Relaxed structures from a DFT study of these cases:
- an O vacancy with added F near the interface of amorphous Al2O3 on amorphous InGaZnO4
- an O vacancy near the interface of amorphous Al2O3 on amorphous InGaZnO4

They can include metastable forms and reference structures, such as a clean host or a free molecule. Learned potentials proposed many of the starting structures, and made any amorphous part.

A periodic cell (Al52FGa20In20O158Zn20, net moment 1 μB), relaxed in HSE06:
271
Lattice="11 0 0 0 11 0 0 0 25.6374" pbc="T T T"
O 7.574 9.449 0.201
O 0.266 9.891 0.209
Ga 8.296 3.745 0.3
In 2.581 3.919 0.467
Zn 6.912 0.214 0.631
O 5.697 7.17 0.635
Zn 3.548 0.518 0.663
In 3.569 7.491 1.048
In 9.403 9.057 1.023
O 5.821 3.195 1.146
Ga 5.681 5.284 1.051
O 8.991 5.287 1.147
O 1.382 7.693 1.1
In 10.955 6.116 1.15
O 3.829 5.368 1.266
O 3.052 2.187 1.632
O 9.068 2.649 1.591
Zn 10.975 2.871 1.599
O 3.344 9.778 1.564
O 0.392 0.945 1.698
Zn 1.468 9.63 1.8
O 0.93 4.439 2.182
O 5.779 0.26 2.276
Ga 5.734 2.071 2.536
O 9.665 7.525 2.506
O 8.8 10.546 2.451
O 6.384 5.505 2.836
Ga 10.365 0.274 3.043
Zn 8.463 5.816 2.992
O 4.267 7.66 3.046
Ga 2.819 1.997 3.433
In 4.301 9.85 3.44
Zn 8.753 2.818 3.47
O 0.416 9.718 3.469
O 1.08 6.71 3.666
O 7.085 2.021 3.802
O 4.564 2.648 3.866
Zn 4.984 4.619 3.937
Ga 1.435 4.881 3.926
Ga 10.768 7.971 3.919
O 2.906 0.311 4.084
In 7.371 10.867 4.098
In 5.991 7.241 4.238
O 6.104 9.268 4.229
Zn 2.881 7.123 4.267
O 10.091 1.454 4.415
O 1.66 3.002 4.42
O 9.377 4.408 4.362
O 3.237 5.19 4.541
O 7.908 6.79 4.906
Zn 1.629 10.158 5.012
O 3.002 8.822 5.123
Zn 10.846 3.246 5.352
Ga 5.749 2.352 5.476
O 6.093 4.194 5.522
O 8.735 10.099 5.514
O 10.614 8.104 5.707
O 6.226 0.623 5.763
O 0.908 4.943 5.862
In 8.118 4.907 5.959
O 5.091 6.86 6.134
F 8.125 2.55 6.273
In 2.779 3.985 6.324
In 9.845 0.585 6.413
In 8.633 8.191 6.481
O 4.136 2.303 6.58
Zn 0.267 6.542 6.708
O 0.871 10.714 6.712
In 3.857 8.275 6.945
Zn 2.824 0.856 7.096
O 10.46 2.498 7.088
O 9.371 6.291 7.311
O 4.139 10.354 7.311
O 1.656 2.481 7.405
Zn 5.579 5.429 7.43
O 1.723 7.699 7.616
In 6.424 10.818 7.614
O 7.109 8.817 7.783
O 7.362 4.527 7.865
Ga 0.841 9.324 7.937
O 3.95 4.482 7.978
O 8.509 0.517 8.079
In 8.037 2.6 8.466
Ga 4.41 2.721 8.545
O 6.075 1.861 8.612
O 10.159 9.102 8.69
In 0.312 3.018 9.002
Zn 8.583 5.552 8.995
O 4.203 8.325 9.044
O 3.391 1.144 9.173
Ga 3.923 10.217 9.196
O 5.875 6.157 9.313
O 1.994 9.768 9.371
O 9.415 3.77 9.566
Zn 2.267 7.615 9.592
In 6.32 8.162 9.632
O 5.765 10.36 9.739
O 0.01 1.124 9.774
In 9.393 10.921 9.926
O 1.764 3.946 10.067
Zn 1.734 0.48 10.229
O 8.346 7.072 10.228
Ga 10.004 7.932 10.179
O 4.563 3.451 10.367
Ga 4.712 5.31 10.423
O 0.501 6.942 10.411
Zn 6.145 1.206 10.529
O 8.089 1.464 10.573
O 3.221 6.452 10.805
Ga 2.942 3.026 11.231
O 9.744 9.397 11.33
In 1.277 5.378 11.627
In 9.166 2.805 11.725
O 2.231 1.444 11.786
O 3.384 9.392 11.888
Zn 7.56 6.27 11.976
Ga 4.24 7.549 12.009
O 5.896 8.515 11.974
O 10.92 3.741 12.147
O 5.462 5.958 12.065
O 5.284 1.223 12.233
O 8.131 4.509 12.4
O 2.894 4.279 12.539
Zn 4.994 10.348 12.464
O 10.162 1.164 12.864
Ga 0.987 1.309 13.125
Ga 9.797 8.934 13.118
O 8.302 7.751 13.218
O 0.551 8.268 13.443
Ga 2.283 9.125 13.367
Zn 4.383 4.927 13.481
O 3.274 7.365 13.536
Ga 5.958 2.041 13.699
O 0.625 5.591 13.674
O 7.809 2.195 13.805
Ga 6.696 8.44 13.775
Al 10.994 3.993 13.9
O 5.894 3.84 14.027
O 1.529 10.767 13.958
Al 7.768 4.068 14.071
O 6.258 10.193 14.093
O 1.032 2.654 14.351
O 9.492 9.926 14.609
Al 0.66 6.97 14.674
In 9.309 1.053 14.82
O 9.483 3.879 14.845
O 7.475 5.585 15.048
O 3.112 9.238 15.13
O 5.755 7.618 15.233
Al 3.658 7.516 15.349
O 5.327 1.456 15.379
O 4.151 5.71 15.377
O 10.211 7.228 15.62
Al 1.956 10.444 15.699
Al 6.191 10.937 15.69
O 1.99 6.768 15.765
O 3.085 3.417 15.868
Al 5.849 5.695 15.853
Al 1.402 2.55 16.119
Al 2.492 5.062 16.14
Al 8.648 6.484 16.072
Al 9.839 8.965 16.071
O 7.832 0.301 16.238
O 2.243 1.021 16.318
O 10.537 1.887 16.417
Al 4.607 2.761 16.428
O 0.711 4.276 16.396
O 8.201 8.24 16.378
O 0.468 9.663 16.394
Al 9.854 3.582 16.68
O 5.762 4.098 16.787
O 5.538 9.758 16.808
Al 6.521 8.223 16.941
O 8.086 2.793 17.227
O 8.925 5.133 17.208
O 3.971 7.682 17.302
O 6.659 6.398 17.373
Al 7.298 4.297 17.631
O 2.724 10.172 17.69
Al 7.913 1.148 17.786
O 4.304 1.925 17.936
O 2.599 5.232 17.901
Al 4.194 9.326 17.853
O 1.535 2.544 18.115
Al 0.98 9.578 18.105
Al 2.637 1.057 18.16
Al 2.755 6.897 18.355
O 10.289 3.486 18.529
Al 1.125 4.327 18.499
O 1.383 7.949 18.579
O 10.188 9.08 18.568
O 6.497 0.534 18.653
Al 10.898 1.794 18.717
O 6.741 8.495 18.721
O 9.338 0.805 18.759
O 0.097 5.752 18.848
O 0.863 0.19 18.865
Al 7.204 6.78 19.15
Al 9.458 5.04 19.217
O 7.46 4.731 19.335
O 8.937 6.825 19.345
Al 10.691 7.426 19.275
Al 5.123 1.501 19.476
O 4.554 9.349 19.633
Al 9.489 10.293 19.658
Al 6.386 9.966 19.795
O 3.35 0.873 19.889
O 3.473 6.761 19.963
O 1.837 4.27 20.305
O 5.957 6.385 20.357
O 0.439 1.892 20.495
O 5.99 2.796 20.452
O 7.999 10.171 20.506
Al 0.969 0.178 20.745
Al 4.856 7.763 20.746
Al 6.152 4.617 20.782
O 5.578 0.348 20.883
O 9.773 4.701 20.943
O 2.065 9.743 20.853
Al 3.753 10.456 20.946
Al 2.94 5.464 21.024
O 0.115 7.452 20.997
O 10.438 10.351 21.096
Al 1.305 3.027 21.443
O 6.207 8.783 21.455
O 4.366 4.56 21.613
Al 6.602 1.658 21.81
Al 0.071 5.763 21.802
Al 1.668 8.153 21.766
O 3.625 8.256 22.006
O 1.842 6.274 22.148
Al 7.597 9.615 22.13
O 8.264 2.339 22.244
O 7.185 4.844 22.3
Al 8.871 4.194 22.384
O 2.683 2.447 22.477
O 1 0.424 22.555
O 0.452 3.981 22.629
O 3.864 10.933 22.746
Al 4.139 3.355 22.889
Al 10.604 10.215 22.878
O 6.995 0.098 23.003
O 9.054 9.062 22.989
O 5.608 2.391 23.111
O 9.794 5.923 23.082
Al 2.467 0.851 23.298
O 0.752 8.82 23.267
O 5.036 6.436 23.596
Al 4.147 7.899 23.625
Al 6.582 5.746 23.705
Al 9.283 7.446 23.747
Al 5.349 10.817 23.71
Al 8.696 1.714 23.859
O 9.985 0.519 24.176
O 9.31 3.537 24.199
O 7.587 7.146 24.182
O 5.362 9.116 24.234
Al 0.097 3.922 24.314
O 4.056 3.459 24.657
O 2.828 8.028 24.751
O 2.147 0.532 24.957
Al 5.705 2.619 24.999
Al 1.039 8.368 24.997
O 6.706 4.609 25.104
O 5.186 0.795 25.194
O 7.494 1.946 25.161
O 0.993 5.113 25.222
O 10.259 7.637 25.22
Al 6.553 8.199 25.178
O 0.571 2.558 25.317
Al 0.435 0.727 25.471

A periodic cell (Al52Ga20In20O158Zn20), relaxed in r2SCAN:
270
Lattice="11 0 0 0 11 0 0 0 25.6374" pbc="T T T"
O 0.256 9.891 0.244
Ga 8.265 3.716 0.271
O 7.48 9.46 0.25
In 2.473 3.85 0.485
Zn 3.529 0.493 0.723
O 5.604 7.127 0.663
Zn 6.92 0.268 0.757
Ga 5.67 5.23 1.031
O 8.848 5.348 0.977
In 9.348 9.098 1.024
In 10.847 6.123 1.141
In 3.486 7.459 1.129
O 1.327 7.681 1.131
O 5.848 3.203 1.174
O 3.779 5.246 1.449
O 9.058 2.584 1.513
O 0.369 0.927 1.747
O 3.133 2.169 1.705
Zn 10.948 2.853 1.703
O 3.291 9.763 1.659
Zn 1.394 9.574 1.883
O 0.849 4.487 2.129
O 5.78 0.373 2.421
O 8.71 10.627 2.428
O 9.55 7.563 2.495
Ga 5.673 2.211 2.661
Zn 8.248 5.858 2.825
O 6.183 5.463 2.876
Ga 10.315 0.239 3.087
O 4.079 7.509 3.166
Zn 8.754 2.736 3.403
Zn 4.221 4.853 3.39
Ga 2.824 2.045 3.519
O 0.352 9.693 3.567
In 4.179 9.808 3.56
O 0.914 6.714 3.691
O 9.156 4.507 3.826
O 7.017 2.191 3.962
O 4.52 2.931 3.957
Ga 0.983 4.825 3.986
Ga 10.594 7.952 3.999
In 7.244 10.896 4.138
O 1.409 2.932 4.17
O 2.931 0.389 4.255
In 5.917 7.166 4.254
O 5.994 9.242 4.306
O 9.985 1.391 4.473
Zn 2.631 7.154 4.452
O 2.836 5.191 4.766
O 7.85 6.756 4.895
Zn 1.582 10.243 5.132
O 2.958 8.883 5.198
O 8.675 9.973 5.387
Ga 5.846 2.543 5.6
O 0.035 4.751 5.594
Zn 0.167 2.723 5.665
In 8.718 4.801 5.798
O 10.483 7.923 5.816
O 6.381 0.79 5.935
O 4.962 6.803 6.117
O 6.784 4.012 6.368
In 8.456 8.116 6.446
In 9.66 0.443 6.452
O 4.224 2.597 6.638
In 2.701 4.248 6.674
O 0.658 10.695 6.746
Zn 0.119 6.374 6.797
O 9.51 2.667 6.856
In 3.919 8.348 7.046
O 1.507 2.523 7.129
Zn 2.94 1.054 7.206
Zn 5.757 5.459 7.255
O 9.051 6.172 7.396
O 4.099 10.417 7.531
O 1.882 7.87 7.653
O 6.996 8.829 7.763
In 6.276 10.857 7.772
O 1.236 5.256 7.907
Ga 0.927 9.391 8.074
O 8.45 0.33 8.171
O 4.163 4.695 8.221
In 8.223 2.454 8.517
O 6.202 1.999 8.627
Ga 4.537 2.85 8.602
In 0.331 3.449 8.764
O 10.251 9.117 8.824
O 3.386 1.491 9.129
Zn 8.373 5.616 9.144
O 6.346 5.935 9.118
Zn 1.991 6.591 9.167
O 4.44 8.23 9.152
O 1.979 10.1 9.42
O 10.855 1.473 9.535
O 9.311 3.951 9.514
Ga 3.838 9.999 9.552
In 6.492 8.15 9.682
Zn 1.65 0.941 9.918
O 5.671 10.499 9.9
In 9.525 10.965 10.029
Ga 4.832 5.3 10.14
O 1.804 3.87 10.165
O 8.376 7.212 10.33
Ga 10.105 7.955 10.291
O 4.748 3.449 10.47
O 0.426 6.74 10.451
Zn 6.134 1.394 10.571
O 8.118 1.51 10.578
O 3.276 6.33 10.603
Ga 3.076 2.998 11.255
O 9.847 9.433 11.418
O 2.251 1.419 11.685
In 9.226 2.832 11.732
In 1.289 5.264 11.732
O 3.49 9.415 11.662
O 5.534 6.003 11.83
Ga 4.253 7.545 11.752
O 5.973 8.519 11.936
Zn 7.629 6.326 12.033
O 5.229 1.279 12.25
O 10.968 3.661 12.313
Zn 5.15 10.363 12.312
O 8.196 4.562 12.39
O 2.94 4.213 12.627
O 10.151 1.044 12.746
Ga 0.982 1.289 12.981
Ga 9.864 8.999 13.207
Ga 2.366 9.132 13.21
Zn 4.496 5.003 13.302
O 8.37 7.785 13.279
O 3.359 7.41 13.36
O 0.612 8.283 13.418
Ga 5.96 2.086 13.686
O 7.822 2.197 13.731
O 0.605 5.605 13.711
Ga 6.728 8.462 13.749
O 1.598 10.749 13.816
O 5.941 3.902 13.987
Al 7.809 4.077 14.043
O 6.31 10.22 14.041
Al 0.084 3.978 14.113
O 0.985 2.468 14.357
Al 0.68 7.018 14.671
O 9.561 9.956 14.718
In 9.351 1.08 14.783
O 9.455 3.778 14.87
O 7.529 5.603 15.022
O 3.191 9.251 15.023
Al 3.718 7.529 15.236
O 5.772 7.62 15.189
O 4.177 5.714 15.268
O 5.35 1.475 15.359
Al 2.001 10.448 15.548
Al 6.215 10.948 15.646
O 2.059 6.802 15.692
O 10.272 7.261 15.684
O 3.102 3.405 15.829
Al 5.87 5.682 15.778
Al 2.507 5.065 16.038
Al 1.45 2.514 16.087
O 0.699 4.259 16.085
Al 8.692 6.512 16.051
O 7.84 0.352 16.213
Al 9.891 8.994 16.221
O 2.288 0.98 16.291
O 0.589 9.653 16.338
Al 4.622 2.766 16.404
O 8.214 8.245 16.375
O 10.559 1.866 16.509
Al 9.832 3.566 16.686
O 5.771 4.105 16.741
O 5.574 9.761 16.77
Al 6.534 8.213 16.911
O 8.951 5.15 17.197
O 8.09 2.822 17.267
O 6.66 6.381 17.349
O 4.005 7.677 17.276
Al 7.29 4.345 17.612
O 2.813 10.185 17.737
Al 7.906 1.161 17.777
O 2.547 5.229 17.821
Al 4.257 9.311 17.85
O 4.33 1.943 17.922
Al 1.087 9.602 18.04
Al 2.678 1.053 18.134
O 1.575 2.572 18.052
Al 2.77 6.89 18.306
O 10.176 9.1 18.409
O 10.349 3.515 18.5
O 1.397 7.96 18.546
Al 10.904 1.778 18.609
Al 1.177 4.311 18.601
O 6.499 0.53 18.653
O 6.736 8.496 18.703
O 0.885 0.192 18.818
O 9.333 0.804 18.75
O 0.135 5.755 18.858
Al 7.207 6.784 19.137
Al 9.473 5.057 19.189
Al 10.715 7.442 19.225
O 7.466 4.759 19.325
O 8.954 6.851 19.306
Al 5.135 1.52 19.469
O 4.571 9.348 19.65
Al 9.49 10.275 19.611
Al 6.393 9.966 19.79
O 3.359 0.912 19.89
O 3.461 6.744 19.936
O 1.876 4.24 20.322
O 0.45 1.9 20.435
O 5.951 6.395 20.35
O 5.988 2.81 20.456
O 8.012 10.14 20.498
Al 0.976 0.189 20.705
Al 6.151 4.628 20.777
Al 4.842 7.766 20.751
O 2.089 9.764 20.848
O 5.582 0.355 20.884
O 9.764 4.716 20.921
Al 3.771 10.495 20.943
Al 2.94 5.475 21.042
O 0.109 7.491 20.963
O 10.461 10.32 21.045
Al 1.286 3.001 21.458
O 6.197 8.775 21.478
O 4.363 4.572 21.637
Al 6.575 1.663 21.828
Al 0.035 5.797 21.792
Al 1.665 8.171 21.756
O 3.599 8.212 22.021
O 1.803 6.271 22.138
Al 7.588 9.615 22.135
O 8.247 2.324 22.24
O 7.186 4.846 22.289
Al 8.873 4.18 22.372
O 0.987 0.448 22.53
O 2.665 2.453 22.509
O 0.404 3.961 22.622
O 3.864 10.931 22.763
Al 4.112 3.376 22.926
Al 10.606 10.218 22.852
O 6.976 0.09 23.023
O 9.05 9.067 22.99
O 5.573 2.392 23.134
O 9.758 5.943 23.067
Al 2.454 0.842 23.314
O 0.765 8.84 23.27
O 4.996 6.408 23.619
Al 6.556 5.739 23.69
Al 4.106 7.873 23.652
Al 9.234 7.447 23.762
Al 5.336 10.802 23.765
Al 8.676 1.689 23.86
O 9.988 0.515 24.184
O 9.301 3.515 24.187
O 7.536 7.151 24.21
Al 0.08 3.915 24.321
O 5.307 9.095 24.269
O 4.018 3.47 24.706
O 2.796 7.993 24.797
O 2.14 0.521 24.983
Al 5.68 2.612 25.023
Al 1.009 8.367 25.012
O 6.632 4.566 25.056
O 7.464 1.934 25.154
O 0.958 5.148 25.193
O 10.225 7.661 25.217
Al 6.489 8.185 25.225
O 5.167 0.783 25.254
O 0.599 2.571 25.361
Al 0.425 0.723 25.516
